Relaxed structures from a DFT study of the (21-33) twin boundary in hcp Hf

They can include metastable forms and reference structures, such as a clean host or a free molecule. Learned potentials proposed many of the starting structures, and made any amorphous part.

One form of the boundary (Hf60), relaxed in r2SCAN:
60
Lattice="5.9747 0 0 0.8561 8.419 0 0 0 27.0669" pbc="T T T"
Hf 2.803 7.641 0.017
Hf 5.782 6.728 0.125
Hf 2.749 2.117 0.72
Hf 5.733 1.209 0.868
Hf 3.649 5.116 1.654
Hf 0.671 4.19 1.835
Hf 1.508 7.122 2.81
Hf 4.499 8.046 2.842
Hf 4.461 2.569 3.263
Hf 1.449 1.574 3.486
Hf 2.313 4.632 4.38
Hf 5.298 5.514 4.353
Hf 3.266 2.059 5.867
Hf 6.185 2.914 5.867
Hf 3.209 7.47 5.867
Hf 6.178 8.255 5.867
Hf 2.313 4.632 7.354
Hf 5.298 5.514 7.381
Hf 1.449 1.574 8.249
Hf 4.461 2.569 8.472
Hf 1.508 7.122 8.924
Hf 4.499 8.046 8.892
Hf 0.671 4.19 9.899
Hf 3.649 5.116 10.081
Hf 5.733 1.209 10.866
Hf 2.749 2.117 11.015
Hf 5.782 6.728 11.609
Hf 2.803 7.641 11.717
Hf 4.918 3.752 12.552
Hf 1.913 4.667 12.716
Hf 4.027 0.778 13.55
Hf 1.048 1.691 13.659
Hf 4.082 6.302 14.253
Hf 1.098 7.21 14.402
Hf 3.182 3.303 15.187
Hf 6.16 4.229 15.369
Hf 5.323 1.297 16.344
Hf 2.331 0.373 16.376
Hf 2.37 5.85 16.796
Hf 5.382 6.845 17.019
Hf 1.533 2.905 17.886
Hf 4.518 3.787 17.914
Hf 0.653 0.164 19.401
Hf 3.622 0.949 19.401
Hf 0.646 5.505 19.401
Hf 3.565 6.36 19.401
Hf 1.533 2.905 20.915
Hf 4.518 3.787 20.887
Hf 5.382 6.845 21.782
Hf 2.37 5.85 22.005
Hf 2.331 0.373 22.426
Hf 5.323 1.297 22.458
Hf 6.16 4.229 23.433
Hf 3.182 3.303 23.614
Hf 1.098 7.21 24.4
Hf 4.082 6.302 24.548
Hf 1.048 1.691 25.143
Hf 4.027 0.778 25.251
Hf 1.913 4.667 26.085
Hf 4.918 3.752 26.249

One form of the boundary (Hf64), relaxed in r2SCAN:
64
Lattice="5.9747 0 0 0.8561 8.419 0 0 0 28.8755" pbc="T T T"
Hf 1.917 6.484 0.077
Hf 4.914 1.935 0.892
Hf 1.927 1.025 1.025
Hf 5.774 4.899 1.766
Hf 2.781 3.986 1.912
Hf 6.601 7.788 2.588
Hf 3.615 6.901 2.724
Hf 0.673 2.388 3.498
Hf 3.664 1.46 3.684
Hf 4.498 4.394 4.603
Hf 1.512 5.323 4.65
Hf 2.334 8.261 5.108
Hf 5.291 7.259 5.353
Hf 5.306 1.929 6.217
Hf 2.32 2.807 6.19
Hf 3.21 0.213 7.704
Hf 6.209 4.765 7.704
Hf 3.202 5.543 7.704
Hf 1.15 7.778 7.704
Hf 5.306 1.929 9.19
Hf 2.32 2.807 9.217
Hf 5.291 7.259 10.054
Hf 2.334 8.261 10.299
Hf 4.498 4.394 10.804
Hf 1.512 5.323 10.757
Hf 3.664 1.46 11.723
Hf 0.673 2.388 11.909
Hf 3.615 6.901 12.683
Hf 6.601 7.788 12.819
Hf 2.781 3.986 13.495
Hf 5.774 4.899 13.641
Hf 1.927 1.025 14.382
Hf 4.914 1.935 14.515
Hf 1.917 6.484 15.33
Hf 4.904 7.394 15.463
Hf 1.057 3.52 16.204
Hf 4.049 4.433 16.35
Hf 0.23 0.631 17.026
Hf 3.216 1.518 17.162
Hf 6.158 6.031 17.936
Hf 3.167 6.959 18.122
Hf 2.333 4.025 19.041
Hf 5.319 3.096 19.087
Hf 4.497 0.158 19.545
Hf 1.54 1.16 19.791
Hf 4.511 5.612 20.627
Hf 1.525 6.49 20.655
Hf 5.681 0.641 22.141
Hf 3.629 2.876 22.141
Hf 0.622 3.654 22.141
Hf 3.621 8.206 22.141
Hf 1.525 6.49 23.627
Hf 4.511 5.612 23.655
Hf 1.54 1.16 24.492
Hf 4.497 0.158 24.737
Hf 5.319 3.096 25.195
Hf 2.333 4.025 25.242
Hf 3.167 6.959 26.161
Hf 6.158 6.031 26.347
Hf 3.216 1.518 27.12
Hf 0.23 0.631 27.256
Hf 4.049 4.433 27.933
Hf 1.057 3.52 28.079
Hf 4.904 7.394 28.82

One form of the boundary (Hf64), relaxed in r2SCAN:
64
Lattice="5.9747 0 0 0.8561 8.419 0 0 0 28.6639" pbc="T T T"
Hf 3.628 6.776 0.114
Hf 0.644 5.853 0.301
Hf 3.635 1.309 1.118
Hf 0.637 0.424 1.218
Hf 4.496 4.223 1.834
Hf 1.491 3.289 2.029
Hf 5.331 7.21 2.791
Hf 2.368 6.288 2.867
Hf 2.32 0.773 3.909
Hf 5.299 1.741 3.927
Hf 6.193 4.724 4.418
Hf 3.207 3.911 4.561
Hf 0.982 7.436 5.406
Hf 3.948 6.729 5.606
Hf 1.468 2.315 6.33
Hf 5.035 3.939 6.936
Hf 4.411 1.01 7.133
Hf 1.852 5.219 7.614
Hf 2.476 8.148 7.811
Hf 4.883 6.524 8.417
Hf 0.532 2.52 9.141
Hf 3.541 3.226 9.341
Hf 6.622 8.121 10.185
Hf 2.777 0.514 10.329
Hf 5.736 4.982 10.838
Hf 2.739 5.951 10.82
Hf 4.927 2.078 11.88
Hf 1.915 3.001 11.956
Hf 4.906 7.499 12.717
Hf 1.08 0.014 12.913
Hf 4.052 4.633 13.529
Hf 1.075 5.518 13.629
Hf 3.203 1.643 14.446
Hf 6.187 2.566 14.633
Hf 3.196 7.11 15.449
Hf 6.194 7.995 15.55
Hf 2.335 4.196 16.166
Hf 5.34 5.13 16.361
Hf 1.5 1.209 17.123
Hf 4.463 2.131 17.199
Hf 4.511 7.646 18.241
Hf 1.532 6.678 18.259
Hf 0.638 3.695 18.75
Hf 3.624 4.508 18.893
Hf 5.849 0.983 19.738
Hf 2.883 1.69 19.938
Hf 5.363 6.104 20.662
Hf 1.796 4.48 21.268
Hf 2.419 7.409 21.465
Hf 4.979 3.2 21.946
Hf 4.355 0.271 22.143
Hf 1.948 1.895 22.749
Hf 6.299 5.899 23.473
Hf 3.29 5.193 23.673
Hf 0.208 0.298 24.517
Hf 4.054 7.905 24.661
Hf 4.092 2.468 25.152
Hf 1.095 3.437 25.17
Hf 1.903 6.341 26.212
Hf 4.916 5.418 26.288
Hf 1.925 0.92 27.049
Hf 5.751 8.405 27.245
Hf 2.778 3.786 27.861
Hf 5.756 2.901 27.961

The cleaved cell (Hf60, net moment 3 μB), relaxed in r2SCAN:
60
Lattice="5.9747 0 0 0.8561 8.419 0 0 0 40.0669" pbc="T T F"
Hf 3.143 2.076 7.177
Hf 6.144 2.945 7.297
Hf 3.204 7.612 7.925
Hf 5.274 0.14 8.046
Hf 2.331 4.533 8.725
Hf 5.315 5.563 8.907
Hf 1.53 1.629 9.676
Hf 4.518 2.599 9.801
Hf 1.559 7.128 10.46
Hf 4.543 8.032 10.624
Hf 0.668 4.214 11.392
Hf 3.645 5.083 11.541
Hf 5.754 1.238 12.337
Hf 2.77 2.142 12.498
Hf 5.782 6.706 13.175
Hf 2.801 7.619 13.269
Hf 4.933 3.746 14.06
Hf 1.937 4.667 14.219
Hf 4.053 0.774 15.018
Hf 1.07 1.686 15.157
Hf 4.094 6.311 15.798
Hf 1.111 7.201 15.939
Hf 3.193 3.295 16.7
Hf 6.174 4.221 16.881
Hf 5.339 1.285 17.836
Hf 2.349 0.359 17.885
Hf 2.383 5.834 18.317
Hf 5.402 6.836 18.558
Hf 1.548 2.883 19.398
Hf 4.534 3.755 19.426
Hf 0.658 0.141 20.91
Hf 3.626 0.921 20.939
Hf 0.645 5.475 20.917
Hf 3.565 6.321 20.913
Hf 1.535 2.887 22.426
Hf 4.519 3.769 22.406
Hf 5.386 6.847 23.273
Hf 2.368 5.85 23.512
Hf 2.34 0.371 23.972
Hf 5.33 1.291 23.997
Hf 6.164 4.221 24.942
Hf 3.179 3.29 25.128
Hf 1.097 7.208 25.902
Hf 4.082 6.304 26.039
Hf 1.053 1.699 26.705
Hf 4.034 0.779 26.801
Hf 1.9 4.665 27.582
Hf 4.894 3.757 27.749
Hf 2.781 7.611 28.567
Hf 5.767 6.736 28.679
Hf 2.8 2.132 29.379
Hf 5.788 1.222 29.553
Hf 3.64 5.119 30.266
Hf 0.662 4.15 30.394
Hf 4.449 8.081 31.164
Hf 1.46 7.041 31.359
Hf 4.392 2.649 31.988
Hf 1.471 1.695 32.096
Hf 5.264 5.449 32.773
Hf 2.264 4.569 32.89
